Relaxed structures: I4/mmm TiAl3(101) on P42/mnm ZnSb2O6(100)

5 cells of TiAl3(101) on 2 of ZnSb2O6(100), with [10-1] along [010]; the film is strained by −0.3% and −2.5% in the plane and +1.1% along its normal. The learned potential PET-MAD placed the film on the substrate, for up to three pairs of terminations. DFT then relaxed up to 6 Å on each side of the interface, with the rest of the substrate held and the rest of the film rigid, and the same atoms of each slab alone.

The interface (60 Al, 96 O, 32 Sb, 20 Ti and 16 Zn atoms), relaxed in r2SCAN+rVV10:
224
Lattice="-9.3351 0 0 -4.6675 -9.299 0 0 0 46.08" pbc="T T F"
O -11.06 -6.352 6.811
O -6.393 -6.352 6.811
O -6.387 -2.947 6.812
O -1.719 -2.947 6.812
O -6.223 0 6.973
O -1.555 0 6.973
Zn -11.431 -4.649 7.65
Zn -6.763 -4.649 7.65
Sb -11.616 -7.733 7.96
Sb -6.948 -7.733 7.96
Sb -6.947 -1.567 7.959
Sb -2.28 -1.567 7.959
O -8.048 0 8.675
O -3.381 0 8.675
O -8.093 -6.296 8.753
O -3.426 -6.296 8.753
O -8.093 -3.004 8.752
O -3.425 -3.004 8.752
O -10.337 -7.722 9.424
O -5.669 -7.722 9.424
O -10.292 -4.649 9.378
O -5.625 -4.649 9.378
O -5.67 -1.575 9.425
O -1.003 -1.575 9.425
Zn -13.972 -9.297 10.312
Zn -9.304 -9.297 10.312
Sb -9.352 -6.201 10.259
Sb -4.685 -6.201 10.259
Sb -9.352 -3.096 10.258
Sb -4.685 -3.096 10.258
O -8.449 -4.648 11.13
O -3.781 -4.648 11.13
O -13.058 -7.687 11.181
O -8.39 -7.687 11.181
O -8.39 -1.61 11.18
O -3.722 -1.61 11.18
O -10.732 -6.248 11.692
O -6.064 -6.248 11.692
O -10.731 -3.051 11.694
O -6.064 -3.051 11.694
O -6.107 0.001 11.736
O -1.44 0.001 11.736
Sb -11.669 -7.74 12.61
Sb -7.001 -7.74 12.61
Zn -7.001 -4.65 12.61
Zn -2.334 -4.65 12.61
Sb -7.001 -1.559 12.61
Sb -2.334 -1.559 12.61
O -7.931 -6.259 13.54
O -3.264 -6.259 13.54
O -7.931 -3.04 13.54
O -3.264 -3.04 13.54
O -7.886 0 13.495
O -3.218 0 13.495
O -10.265 -7.689 14.014
O -5.598 -7.689 14.014
O -5.598 -1.609 14.014
O -0.93 -1.609 14.014
O -10.22 -4.65 14.06
O -5.552 -4.65 14.06
Sb -9.335 -6.208 14.944
Sb -4.668 -6.208 14.944
Sb -9.335 -3.091 14.944
Sb -4.668 -3.091 14.944
Zn -4.668 0 14.944
Zn 0 0 14.944
O -8.45 -4.65 15.829
O -3.783 -4.65 15.829
O -13.073 -7.689 15.874
O -8.405 -7.689 15.874
O -8.405 -1.609 15.874
O -3.737 -1.609 15.874
O -10.739 -6.259 16.348
O -6.071 -6.259 16.348
O -10.739 -3.04 16.348
O -6.071 -3.04 16.348
O -6.117 0 16.393
O -1.449 0 16.393
Sb -11.669 -7.74 17.278
Sb -7.001 -7.74 17.278
Zn -7.001 -4.65 17.278
Zn -2.334 -4.65 17.278
Sb -7.001 -1.559 17.278
Sb -2.334 -1.559 17.278
O -7.931 -6.259 18.208
O -3.264 -6.259 18.208
O -7.931 -3.04 18.208
O -3.264 -3.04 18.208
O -7.886 0 18.163
O -3.218 0 18.163
O -10.265 -7.689 18.682
O -5.598 -7.689 18.682
O -10.22 -4.65 18.727
O -5.552 -4.65 18.727
O -5.598 -1.609 18.682
O -0.93 -1.609 18.682
Sb -9.335 -6.208 19.612
Sb -4.668 -6.208 19.612
Sb -9.335 -3.091 19.612
Sb -4.668 -3.091 19.612
Zn -4.668 0 19.612
Zn 0 0 19.612
O -8.465 -4.65 20.538
O -3.793 -4.648 20.532
O -13.118 -7.694 20.575
O -8.433 -7.681 20.594
O -8.434 -1.62 20.6
O -3.779 -1.602 20.587
O -6.157 -9.282 20.994
O -10.76 -6.266 21.025
O -6.072 -6.204 21.037
O -10.762 -3.052 20.998
O -6.07 -3.046 21.052
O -6.141 -0.017 21.051
Sb -11.696 -7.755 21.919
Sb -6.974 -7.716 21.917
Zn -11.656 -4.649 21.942
Sb -2.312 -1.545 21.891
Zn -6.988 -4.623 21.989
Sb -6.999 -1.564 21.966
O -12.536 -9.296 22.885
O -7.798 -9.284 22.885
O -7.831 -6.278 23.003
O -3.193 -6.279 22.982
O -7.855 -3.02 23.016
O -3.141 -2.978 22.982
O -5.504 -7.722 23.243
O -0.86 -1.528 23.244
O -10.273 -7.754 23.301
O -10.085 -4.627 23.307
O -5.574 -1.584 23.399
O -5.373 -4.508 23.494
Zn -9.392 -9.283 24.029
Zn -4.71 -9.274 24.257
Sb -9.383 -6.201 24.275
Sb -4.667 -6.228 24.303
Sb -9.385 -2.977 24.296
Sb -4.524 -2.999 24.428
O -3.293 -4.887 25.403
O -8.117 -1.343 25.427
O -7.952 -4.757 25.524
O -12.859 -7.722 25.634
O -3.79 -0.298 25.741
O -7.359 -7.419 25.77
Al -6.684 -9.13 25.935
Al -6.778 -5.838 26.365
Al -2.249 -3.865 26.447
Al -6.81 -1.944 26.449
Al -11.36 -7.704 26.539
Ti -4.131 -1.798 27.035
Ti -8.84 -0.102 26.989
Ti -8.774 -7.859 27.127
Ti -4.087 -5.901 27.099
Ti -8.743 -4.011 27.135
Al -1.421 -1.922 28.002
Al -10.714 -5.759 28.125
Al -6.058 -3.941 28.089
Al -6.012 -7.7 28.24
Al -6.094 -0.23 28.234
Al -7.995 -5.832 28.929
Al -3.374 -3.904 28.903
Al -8.05 -2.038 28.92
Al -12.663 -7.668 29.018
Al -3.319 -0.199 29.041
Al -9.943 -3.893 29.84
Al -9.943 -7.635 29.898
Al -5.254 -5.767 29.889
Al -5.269 -2.092 29.876
Al -0.597 -0.238 29.917
Ti -11.865 -5.762 30.735
Ti -7.211 -3.932 30.7
Ti -2.534 -2.085 30.717
Ti -7.193 -7.633 30.753
Ti -7.201 -0.229 30.773
Al -4.458 -7.649 31.622
Al -9.137 -5.77 31.613
Al -4.462 -3.926 31.627
Al -9.128 -2.081 31.627
Al -4.464 -0.216 31.624
Al -11.069 -7.647 32.498
Al -6.402 -5.788 32.498
Al -11.069 -3.928 32.498
Al -6.402 -2.068 32.498
Al -1.734 -0.208 32.498
Al -8.357 -7.65 33.384
Al -3.69 -5.79 33.384
Al -8.357 -3.93 33.384
Al -3.69 -2.071 33.384
Al -8.357 -0.211 33.384
Ti -5.63 -7.647 34.261
Ti -10.298 -5.787 34.261
Ti -5.63 -3.928 34.261
Ti -10.298 -2.068 34.261
Ti -5.63 -0.208 34.261
Al -12.235 -7.648 35.131
Al -7.568 -5.788 35.131
Al -2.9 -3.928 35.131
Al -7.568 -2.069 35.131
Al -2.9 -0.209 35.131
Al -9.503 -7.648 36.004
Al -4.835 -5.788 36.004
Al -9.503 -3.928 36.004
Al -4.835 -2.068 36.004
Al -0.168 -0.208 36.004
Al -6.779 -7.648 36.868
Al -11.446 -5.788 36.868
Al -6.779 -3.928 36.868
Al -2.111 -2.068 36.868
Al -6.779 -0.209 36.868
Ti -4.057 -7.649 37.778
Ti -8.725 -5.789 37.778
Ti -4.057 -3.929 37.778
Ti -8.725 -2.069 37.778
Ti -4.057 -0.209 37.778
Al -10.569 -7.647 38.643
Al -5.901 -5.787 38.643
Al -10.569 -3.927 38.643
Al -5.901 -2.067 38.643
Al -1.234 -0.207 38.643
Al -7.62 -7.646 39.391
Al -2.953 -5.787 39.391
Al -7.62 -3.927 39.391
Al -2.953 -2.067 39.391
Al -7.62 -0.207 39.391

The strained slab of I4/mmm TiAl3(101) alone (60 Al and 20 Ti atoms), relaxed in r2SCAN+rVV10:
80
Lattice="-9.3351 0 0 -4.6675 -9.299 0 0 0 26.88" pbc="T T F"
Al -11.591 -7.575 6.917
Al -6.924 -5.715 6.917
Al -2.256 -3.856 6.917
Al -6.924 -1.996 6.917
Al -2.256 -0.136 6.917
Ti -8.799 -7.577 7.699
Ti -4.132 -5.717 7.699
Ti -8.799 -3.857 7.699
Ti -4.132 -1.997 7.699
Ti -8.799 -0.137 7.699
Al -6.076 -7.577 8.603
Al -10.743 -5.718 8.603
Al -6.076 -3.858 8.603
Al -1.408 -1.998 8.603
Al -6.076 -0.138 8.603
Al -12.7 -7.58 9.492
Al -8.033 -5.72 9.492
Al -3.365 -3.86 9.492
Al -8.033 -2 9.492
Al -3.365 -0.14 9.492
Al -9.974 -7.58 10.386
Al -5.306 -5.72 10.386
Al -9.974 -3.861 10.386
Al -5.306 -2.001 10.386
Al -0.639 -0.141 10.386
Ti -7.246 -7.58 11.277
Ti -11.913 -5.721 11.277
Ti -7.246 -3.861 11.277
Ti -2.578 -2.001 11.277
Ti -7.246 -0.141 11.277
Al -4.515 -7.582 12.156
Al -9.183 -5.723 12.156
Al -4.515 -3.863 12.156
Al -9.183 -2.003 12.156
Al -4.515 -0.143 12.156
Al -11.114 -7.583 13.034
Al -6.447 -5.724 13.034
Al -11.114 -3.864 13.034
Al -6.447 -2.004 13.034
Al -1.779 -0.144 13.034
Al -8.402 -7.586 13.92
Al -3.735 -5.726 13.92
Al -8.402 -3.866 13.92
Al -3.735 -2.006 13.92
Al -8.402 -0.147 13.92
Ti -5.675 -7.583 14.798
Ti -10.343 -5.723 14.798
Ti -5.675 -3.864 14.798
Ti -1.008 -2.004 14.798
Ti -5.675 -0.144 14.798
Al -12.28 -7.584 15.667
Al -7.613 -5.724 15.667
Al -2.945 -3.864 15.667
Al -7.613 -2.005 15.667
Al -2.945 -0.145 15.667
Al -9.548 -7.584 16.54
Al -4.88 -5.724 16.54
Al -9.548 -3.864 16.54
Al -4.88 -2.004 16.54
Al -0.213 -0.144 16.54
Al -6.824 -7.584 17.404
Al -11.491 -5.724 17.404
Al -6.824 -3.864 17.404
Al -2.156 -2.004 17.404
Al -6.824 -0.145 17.404
Ti -4.102 -7.585 18.314
Ti -8.77 -5.725 18.314
Ti -4.102 -3.865 18.314
Ti -8.77 -2.005 18.314
Ti -4.102 -0.145 18.314
Al -10.614 -7.583 19.18
Al -5.946 -5.723 19.18
Al -10.614 -3.863 19.18
Al -5.946 -2.003 19.18
Al -1.279 -0.143 19.18
Al -7.665 -7.582 19.927
Al -2.998 -5.723 19.927
Al -7.665 -3.863 19.927
Al -2.998 -2.003 19.927
Al -7.665 -0.143 19.927

The interface (60 Al, 96 O, 32 Sb, 20 Ti and 16 Zn atoms), relaxed in r2SCAN+rVV10:
224
Lattice="-9.3351 0 0 -4.6675 -9.299 0 0 0 46.08" pbc="T T F"
O -11.06 -6.352 6.668
O -6.393 -6.352 6.668
O -6.387 -2.947 6.669
O -1.719 -2.947 6.669
O -6.223 0 6.83
O -1.555 0 6.83
Zn -11.431 -4.649 7.507
Zn -6.763 -4.649 7.507
Sb -11.616 -7.733 7.817
Sb -6.948 -7.733 7.817
Sb -6.947 -1.567 7.816
Sb -2.28 -1.567 7.816
O -8.048 0 8.532
O -3.381 0 8.532
O -8.093 -6.296 8.611
O -3.426 -6.296 8.611
O -8.093 -3.004 8.609
O -3.425 -3.004 8.609
O -10.292 -4.649 9.235
O -5.625 -4.649 9.235
O -10.337 -7.722 9.281
O -5.669 -7.722 9.281
O -5.67 -1.575 9.282
O -1.003 -1.575 9.282
Sb -9.352 -6.201 10.116
Sb -4.685 -6.201 10.116
Sb -9.352 -3.096 10.115
Sb -4.685 -3.096 10.115
Zn -13.972 -9.297 10.169
Zn -9.304 -9.297 10.169
O -13.058 -7.687 11.038
O -8.39 -7.687 11.038
O -8.449 -4.648 10.987
O -3.781 -4.648 10.987
O -8.39 -1.61 11.037
O -3.722 -1.61 11.037
O -10.732 -6.248 11.55
O -6.064 -6.248 11.55
O -10.731 -3.051 11.551
O -6.064 -3.051 11.551
O -6.107 0.001 11.593
O -1.44 0.001 11.593
Sb -11.669 -7.74 12.468
Sb -7.001 -7.74 12.468
Zn -7.001 -4.65 12.468
Zn -2.334 -4.65 12.468
Sb -7.001 -1.559 12.468
Sb -2.334 -1.559 12.468
O -7.931 -6.259 13.398
O -3.264 -6.259 13.398
O -7.931 -3.04 13.398
O -3.264 -3.04 13.398
O -7.886 0 13.352
O -3.218 0 13.352
O -10.265 -7.689 13.871
O -5.598 -7.689 13.871
O -10.22 -4.65 13.917
O -5.552 -4.65 13.917
O -5.598 -1.609 13.871
O -0.93 -1.609 13.871
Sb -9.335 -6.208 14.801
Sb -4.668 -6.208 14.801
Sb -9.335 -3.091 14.801
Sb -4.668 -3.091 14.801
Zn -4.668 0 14.801
Zn 0 0 14.801
O -13.073 -7.689 15.731
O -8.405 -7.689 15.731
O -8.45 -4.65 15.686
O -3.783 -4.65 15.686
O -8.405 -1.609 15.731
O -3.737 -1.609 15.731
O -10.739 -6.259 16.205
O -6.071 -6.259 16.205
O -10.739 -3.04 16.205
O -6.071 -3.04 16.205
O -6.117 0 16.251
O -1.449 0 16.251
Sb -11.669 -7.74 17.135
Sb -7.001 -7.74 17.135
Zn -7.001 -4.65 17.135
Zn -2.334 -4.65 17.135
Sb -7.001 -1.559 17.135
Sb -2.334 -1.559 17.135
O -7.886 0 18.02
O -3.218 0 18.02
O -7.931 -6.259 18.065
O -3.264 -6.259 18.065
O -7.931 -3.04 18.065
O -3.264 -3.04 18.065
O -10.265 -7.689 18.539
O -5.598 -7.689 18.539
O -5.598 -1.609 18.539
O -0.93 -1.609 18.539
O -10.22 -4.65 18.584
O -5.552 -4.65 18.584
Sb -9.335 -6.208 19.469
Sb -4.668 -6.208 19.469
Sb -9.335 -3.091 19.469
Sb -4.668 -3.091 19.469
Zn -4.668 0 19.469
Zn 0 0 19.469
O -8.401 -7.7 20.36
O -8.459 -4.646 20.358
O -3.77 -4.649 20.375
O -8.399 -1.59 20.381
O -3.735 -1.625 20.396
O -13.065 -7.665 20.453
O -6.091 -6.274 20.84
O -10.704 -3.059 20.925
O -6.072 -2.989 20.885
O -1.435 -0.014 20.888
O -10.731 -9.254 21.033
O -10.674 -6.296 20.995
Sb -6.995 -7.76 21.734
Zn -7.08 -4.63 21.762
Sb -2.329 -1.565 21.772
Sb -7.019 -1.534 21.794
Sb -11.693 -7.726 21.889
Zn -11.632 -4.666 21.87
O -3.299 -0.009 22.535
O -7.951 -6.332 22.695
O -8.001 -2.94 22.736
O -7.947 -0.008 22.68
O -3.227 -2.994 22.838
O -3.245 -6.264 22.887
O -5.508 -4.646 22.918
O -5.627 -7.756 23.201
O -10.095 -4.749 23.255
O -5.694 -1.545 23.345
O -1.032 -1.488 23.267
O -10.57 -7.835 23.756
Sb -4.857 -6.176 24.095
Sb -9.42 -3.11 24.138
Sb -4.802 -3.144 24.086
Zn -9.32 -0.031 24.089
Zn -4.453 -0.032 24.075
Sb -8.984 -6.176 24.371
O -7.775 -4.491 24.829
O -7.927 -7.958 24.902
O -13.122 -7.864 25.271
O -3.745 -1.452 25.402
O -8.374 -1.377 25.414
Al -11.328 -7.779 25.464
Al -2.341 -2.228 26.22
Al -7.148 -8.134 26.449
O -2.823 -3.996 26.428
Al -6.928 -1.008 26.388
Al -7.162 -4.348 26.47
Al -9.102 -2.222 27.036
Al -4.303 -8.102 27.073
Al -4.339 -0.864 27.138
Al -9.129 -6.33 27.303
Al -4.438 -4.372 27.25
Ti -11.01 -4.405 27.99
Ti -10.891 -8.255 28.076
Ti -6.277 -6.258 28.182
Ti -1.6 -0.647 28.222
Ti -6.253 -2.617 28.279
Al -3.544 -6.334 28.928
Al -8.29 -4.375 28.939
Al -8.258 -8.19 28.983
Al -8.232 -0.684 28.962
Al -3.569 -2.521 29.06
Al -5.497 -8.114 29.911
Al -10.201 -6.3 29.854
Al -5.484 -4.448 29.942
Al -10.178 -2.57 29.871
Al -5.515 -0.706 29.938
Al -7.493 -6.279 30.738
Al -2.787 -4.445 30.739
Al -12.114 -8.15 30.753
Al -7.476 -2.575 30.766
Al -2.784 -0.692 30.786
Ti -4.722 -6.29 31.646
Ti -9.413 -4.429 31.641
Ti -9.405 -0.7 31.64
Ti -9.406 -8.141 31.659
Ti -4.732 -2.572 31.658
Al -6.671 -8.147 32.529
Al -11.339 -6.287 32.529
Al -6.671 -4.428 32.529
Al -2.004 -2.568 32.529
Al -6.671 -0.708 32.529
Al -13.286 -8.146 33.414
Al -8.618 -6.286 33.414
Al -3.951 -4.426 33.414
Al -8.618 -2.566 33.414
Al -3.951 -0.707 33.414
Al -10.573 -8.148 34.301
Al -5.906 -6.289 34.301
Al -10.573 -4.429 34.301
Al -5.906 -2.569 34.301
Al -1.238 -0.709 34.301
Ti -7.84 -8.148 35.163
Ti -3.173 -6.288 35.163
Ti -7.84 -4.428 35.163
Ti -3.173 -2.568 35.163
Ti -7.841 -0.708 35.163
Al -5.114 -8.148 36.049
Al -9.782 -6.288 36.049
Al -5.114 -4.428 36.049
Al -9.782 -2.568 36.049
Al -5.114 -0.709 36.049
Al -11.736 -8.147 36.918
Al -7.068 -6.288 36.918
Al -2.401 -4.428 36.918
Al -7.068 -2.568 36.918
Al -2.401 -0.708 36.918
Al -9.025 -8.149 37.839
Al -4.357 -6.289 37.839
Al -9.025 -4.429 37.839
Al -4.357 -2.569 37.839
Al -9.025 -0.71 37.839
Ti -6.282 -8.148 38.692
Ti -10.95 -6.289 38.692
Ti -6.282 -4.429 38.692
Ti -1.615 -2.569 38.692
Ti -6.282 -0.709 38.692
Al -12.816 -8.148 39.504
Al -8.148 -6.288 39.504
Al -3.481 -4.428 39.504
Al -8.149 -2.568 39.504
Al -3.481 -0.709 39.504

The strained slab of I4/mmm TiAl3(101) alone (60 Al and 20 Ti atoms), relaxed in r2SCAN+rVV10:
80
Lattice="-9.3351 0 0 -4.6675 -9.299 0 0 0 26.88" pbc="T T F"
Al -7.43 -8.151 6.939
Al -12.098 -6.291 6.939
Al -7.43 -4.431 6.939
Al -2.762 -2.571 6.939
Al -7.43 -0.712 6.939
Al -4.462 -8.15 7.67
Al -9.129 -6.291 7.67
Al -4.462 -4.431 7.67
Al -9.129 -2.571 7.67
Al -4.462 -0.711 7.67
Ti -10.974 -8.148 8.529
Ti -6.306 -6.288 8.529
Ti -10.974 -4.429 8.529
Ti -6.306 -2.569 8.529
Ti -1.639 -0.709 8.529
Al -8.258 -8.152 9.456
Al -3.59 -6.292 9.456
Al -8.258 -4.432 9.456
Al -3.59 -2.572 9.456
Al -8.258 -0.712 9.456
Al -5.538 -8.154 10.311
Al -10.206 -6.294 10.311
Al -5.538 -4.434 10.311
Al -10.205 -2.574 10.311
Al -5.538 -0.715 10.311
Al -12.127 -8.154 11.197
Al -7.459 -6.294 11.197
Al -2.792 -4.434 11.197
Al -7.459 -2.574 11.197
Al -2.792 -0.715 11.197
Ti -9.4 -8.154 12.072
Ti -4.733 -6.294 12.072
Ti -9.4 -4.434 12.072
Ti -4.733 -2.575 12.072
Ti -9.4 -0.715 12.072
Al -6.663 -8.155 12.953
Al -11.33 -6.295 12.953
Al -6.663 -4.435 12.953
Al -1.995 -2.575 12.953
Al -6.663 -0.715 12.953
Al -13.277 -8.153 13.838
Al -8.61 -6.293 13.838
Al -3.942 -4.434 13.838
Al -8.61 -2.574 13.838
Al -3.942 -0.714 13.838
Al -10.565 -8.156 14.725
Al -5.897 -6.296 14.725
Al -10.565 -4.436 14.725
Al -5.897 -2.576 14.725
Al -1.23 -0.717 14.725
Ti -7.832 -8.155 15.586
Ti -3.164 -6.295 15.586
Ti -7.832 -4.435 15.586
Ti -3.164 -2.576 15.586
Ti -7.832 -0.716 15.586
Al -5.106 -8.155 16.472
Al -9.774 -6.295 16.472
Al -5.106 -4.436 16.472
Al -9.774 -2.576 16.472
Al -5.106 -0.716 16.472
Al -11.727 -8.155 17.341
Al -7.06 -6.295 17.341
Al -2.392 -4.435 17.341
Al -7.06 -2.575 17.341
Al -2.392 -0.716 17.341
Al -9.017 -8.156 18.263
Al -4.349 -6.296 18.263
Al -9.017 -4.436 18.263
Al -4.349 -2.577 18.263
Al -9.017 -0.717 18.263
Ti -6.274 -8.156 19.116
Ti -10.941 -6.296 19.116
Ti -6.274 -4.436 19.116
Ti -1.606 -2.576 19.116
Ti -6.274 -0.717 19.116
Al -12.807 -8.155 19.927
Al -8.14 -6.295 19.927
Al -3.472 -4.436 19.927
Al -8.14 -2.576 19.927
Al -3.472 -0.716 19.927
